Relaxed structures: Fm-3m Pt(110) on P4/nmm WO3(001)

8 cells of Pt(110) on 3 of WO3(001), with [001] along [110]; the film is strained by +1.1% and −4.7% in the plane and +3.6% along its normal. The learned potential PET-MAD placed the film on the substrate, for up to three pairs of terminations. DFT then relaxed up to 6 Å on each side of the interface, with the rest of the substrate held and the rest of the film rigid, and the same atoms of each slab alone.

The interface (O108Pt72W36), relaxed in r2SCAN+rVV10:
216
Lattice="5.3025 5.3025 0 -10.6049 5.3025 0 0 0 50.4" pbc="T T F"
O 0 2.65 6.827
O -5.303 7.953 6.827
O 0 7.953 6.827
W -5.297 2.653 8.511
W 0.006 2.653 8.511
W -5.297 7.955 8.511
O -1.353 1.298 8.788
O -6.662 3.998 8.776
O -3.957 4.006 8.776
O -1.36 3.998 8.776
O 1.346 4.006 8.776
O 3.942 3.998 8.776
O -9.254 6.601 8.786
O -6.656 6.601 8.788
O -3.952 6.601 8.786
O -1.353 6.601 8.788
O 1.351 6.601 8.786
O -3.957 9.309 8.776
W -7.949 5.304 9.202
W -2.647 5.304 9.202
W 2.656 5.304 9.202
O -5.305 2.655 10.834
O -0.003 2.655 10.834
O -5.305 7.958 10.834
O -7.952 5.3 10.92
O -2.65 5.3 10.92
O 2.653 5.3 10.92
W -5.302 2.651 12.589
W 0 2.651 12.589
W -5.302 7.954 12.589
O -1.326 1.326 12.845
O 1.326 1.326 12.845
O -6.628 3.977 12.845
O -3.977 3.977 12.845
O -1.326 3.977 12.845
O 1.326 3.977 12.845
O 3.977 3.977 12.845
O -6.628 6.628 12.845
O -3.977 6.628 12.845
O -1.326 6.628 12.845
O 1.326 6.628 12.845
O -3.977 9.279 12.845
W -7.954 5.303 13.102
W -2.651 5.303 13.102
W 2.651 5.303 13.102
O -5.302 2.651 14.756
O 0 2.651 14.756
O -5.302 7.954 14.756
O -7.954 5.303 14.855
O -2.651 5.303 14.855
O 2.651 5.303 14.855
W -5.302 2.651 16.509
W 0 2.651 16.509
W -5.302 7.954 16.509
O -1.326 1.326 16.766
O 1.326 1.326 16.766
O -6.628 3.977 16.766
O -3.977 3.977 16.766
O -1.326 3.977 16.766
O 1.326 3.977 16.766
O 3.977 3.977 16.766
O -6.628 6.628 16.766
O -3.977 6.628 16.766
O -1.326 6.628 16.766
O 1.326 6.628 16.766
O -3.977 9.279 16.766
W -7.954 5.303 17.022
W -2.651 5.303 17.022
W 2.651 5.303 17.022
O -5.302 2.651 18.676
O 0 2.651 18.676
O -5.302 7.954 18.676
O -7.954 5.303 18.775
O -2.651 5.303 18.775
O 2.651 5.303 18.775
W -5.302 2.651 20.429
W 0 2.651 20.429
W -5.302 7.954 20.429
O -1.326 1.326 20.686
O 1.326 1.326 20.686
O -6.628 3.977 20.686
O -3.977 3.977 20.686
O -1.326 3.977 20.686
O 1.326 3.977 20.686
O 3.977 3.977 20.686
O -6.628 6.628 20.686
O -3.977 6.628 20.686
O -1.326 6.628 20.686
O 1.326 6.628 20.686
O -3.977 9.279 20.686
W -7.954 5.303 20.943
W -2.651 5.303 20.943
W 2.651 5.303 20.943
O -5.302 2.651 22.597
O 0 2.651 22.597
O -5.302 7.954 22.597
O -7.954 5.303 22.696
O -2.651 5.303 22.696
O 2.651 5.303 22.696
W -5.302 2.651 24.35
W 0 2.651 24.35
W -5.302 7.954 24.35
O -1.326 1.326 24.606
O 1.326 1.326 24.606
O -6.628 3.977 24.606
O -3.977 3.977 24.606
O -1.326 3.977 24.606
O 1.326 3.977 24.606
O 3.977 3.977 24.606
O -6.628 6.628 24.606
O -3.977 6.628 24.606
O -1.326 6.628 24.606
O 1.326 6.628 24.606
O -3.977 9.279 24.606
W -7.954 5.3 24.862
W -2.651 5.303 24.883
W 2.649 5.302 24.862
O -5.3 2.654 26.538
O -0.016 2.708 26.499
O -5.244 7.932 26.5
O -7.949 5.282 26.639
O 2.629 5.307 26.639
O -2.651 5.305 26.657
W -0.019 2.65 28.223
W -5.309 7.938 28.223
W -5.296 2.659 28.263
O 1.202 1.264 28.538
O -6.51 9.343 28.534
O -1.406 1.448 28.556
O -3.907 3.873 28.644
O 1.384 3.868 28.639
O -6.692 6.735 28.552
O -1.393 6.742 28.646
O -3.91 9.162 28.645
O -6.518 4.04 28.675
O -1.221 4.053 28.661
O -4.082 6.559 28.668
O 1.21 6.566 28.675
W -7.975 5.292 28.751
W -2.646 5.312 28.821
W 2.643 5.285 28.75
O 2.804 5.266 30.489
O -8.001 5.457 30.49
O -2.638 5.309 30.608
Pt -1.267 4.666 32.184
Pt -3.307 6.683 32.193
Pt -4.04 2.026 32.335
Pt 0.642 2.645 32.267
Pt -5.939 3.925 32.34
Pt -5.317 8.611 32.272
Pt 3.239 5.327 32.389
Pt -7.942 5.906 32.387
Pt 0.296 0.324 33.599
Pt -1.669 2.374 33.581
Pt -3.632 4.335 33.626
Pt 0.904 4.942 33.617
Pt -5.595 6.296 33.59
Pt -1.024 6.935 33.641
Pt -7.641 8.264 33.596
Pt -3.022 8.874 33.612
Pt 3.281 5.306 35.029
Pt -7.961 5.945 35.028
Pt 0.649 2.63 35.081
Pt -5.976 3.971 35.098
Pt -1.347 4.628 35.075
Pt -3.332 6.616 35.073
Pt 1.314 7.292 35.095
Pt -5.333 8.613 35.081
Pt 0.317 0.325 36.5
Pt -1.669 2.311 36.499
Pt 2.964 2.98 36.499
Pt -3.652 4.314 36.516
Pt 0.981 4.964 36.502
Pt -5.653 6.297 36.499
Pt -1.017 6.947 36.512
Pt -3.003 8.947 36.5
Pt 0.647 2.649 37.933
Pt -5.981 3.974 37.933
Pt -1.341 4.637 37.933
Pt 3.298 5.3 37.933
Pt -7.97 5.963 37.933
Pt -3.33 6.626 37.933
Pt 1.31 7.288 37.933
Pt -5.318 8.614 37.933
Pt 0.316 0.329 39.355
Pt -1.673 2.317 39.355
Pt 2.967 2.98 39.355
Pt -3.661 4.306 39.355
Pt 0.979 4.968 39.355
Pt -5.649 6.294 39.355
Pt -1.01 6.957 39.355
Pt -2.998 8.945 39.355
Pt 0.648 2.649 40.811
Pt -5.98 3.975 40.811
Pt -1.341 4.638 40.811
Pt 3.299 5.301 40.811
Pt -7.969 5.963 40.811
Pt -3.329 6.626 40.811
Pt 1.311 7.289 40.811
Pt -5.317 8.615 40.811
Pt 0.319 0.331 42.307
Pt -1.669 2.32 42.307
Pt 2.971 2.983 42.307
Pt -3.657 4.308 42.307
Pt 0.982 4.971 42.307
Pt -5.646 6.297 42.307
Pt -1.006 6.96 42.307
Pt -2.995 8.948 42.307
Pt 0.652 2.652 43.594
Pt -5.976 3.977 43.594
Pt -1.337 4.64 43.594
Pt 3.303 5.303 43.594
Pt -7.965 5.966 43.594
Pt -3.325 6.629 43.594
Pt 1.315 7.291 43.594
Pt -5.313 8.617 43.594

The strained slab of Fm-3m Pt(110) alone (Pt72), relaxed in r2SCAN+rVV10:
72
Lattice="5.3025 5.3025 0 -10.6049 5.3025 0 0 0 25.6" pbc="T T F"
Pt 0.652 2.654 7.194
Pt -5.976 3.98 7.194
Pt -1.336 4.643 7.194
Pt 3.303 5.306 7.194
Pt -7.965 5.968 7.194
Pt -3.325 6.631 7.194
Pt 1.315 7.294 7.194
Pt -5.313 8.62 7.194
Pt 0.321 0.334 8.479
Pt -1.668 2.323 8.479
Pt 2.972 2.986 8.479
Pt -3.656 4.311 8.479
Pt 0.983 4.974 8.479
Pt -5.645 6.3 8.479
Pt -1.005 6.962 8.479
Pt -2.993 8.951 8.479
Pt 0.652 2.654 9.959
Pt -5.976 3.98 9.959
Pt -1.336 4.643 9.959
Pt 3.303 5.305 9.959
Pt -7.965 5.968 9.959
Pt -3.325 6.631 9.959
Pt 1.315 7.294 9.959
Pt -5.313 8.619 9.959
Pt 0.32 0.334 11.38
Pt -1.668 2.323 11.38
Pt 2.972 2.985 11.38
Pt -3.656 4.311 11.38
Pt 0.983 4.974 11.38
Pt -5.645 6.3 11.38
Pt -1.005 6.962 11.38
Pt -2.994 8.951 11.38
Pt 0.652 2.654 12.804
Pt -5.976 3.98 12.804
Pt -1.337 4.642 12.804
Pt 3.303 5.305 12.804
Pt -7.965 5.968 12.804
Pt -3.325 6.631 12.804
Pt 1.314 7.294 12.804
Pt -5.314 8.619 12.804
Pt 0.32 0.334 14.226
Pt -1.668 2.322 14.226
Pt 2.972 2.985 14.226
Pt -3.656 4.311 14.226
Pt 0.983 4.974 14.226
Pt -5.645 6.299 14.226
Pt -1.005 6.962 14.226
Pt -2.994 8.95 14.226
Pt 0.653 2.655 15.683
Pt -5.975 3.98 15.683
Pt -1.336 4.643 15.683
Pt 3.304 5.306 15.683
Pt -7.964 5.969 15.683
Pt -3.324 6.631 15.683
Pt 1.315 7.294 15.683
Pt -5.313 8.62 15.683
Pt 0.324 0.337 17.179
Pt -1.664 2.325 17.179
Pt 2.975 2.988 17.179
Pt -3.653 4.313 17.179
Pt 0.987 4.976 17.179
Pt -5.641 6.302 17.179
Pt -1.001 6.965 17.179
Pt -2.99 8.953 17.179
Pt -3.983 1.994 18.466
Pt 0.657 2.657 18.466
Pt -5.972 3.982 18.466
Pt -1.332 4.645 18.466
Pt 3.308 5.308 18.466
Pt -7.96 5.971 18.466
Pt -3.32 6.634 18.466
Pt -5.309 8.622 18.466
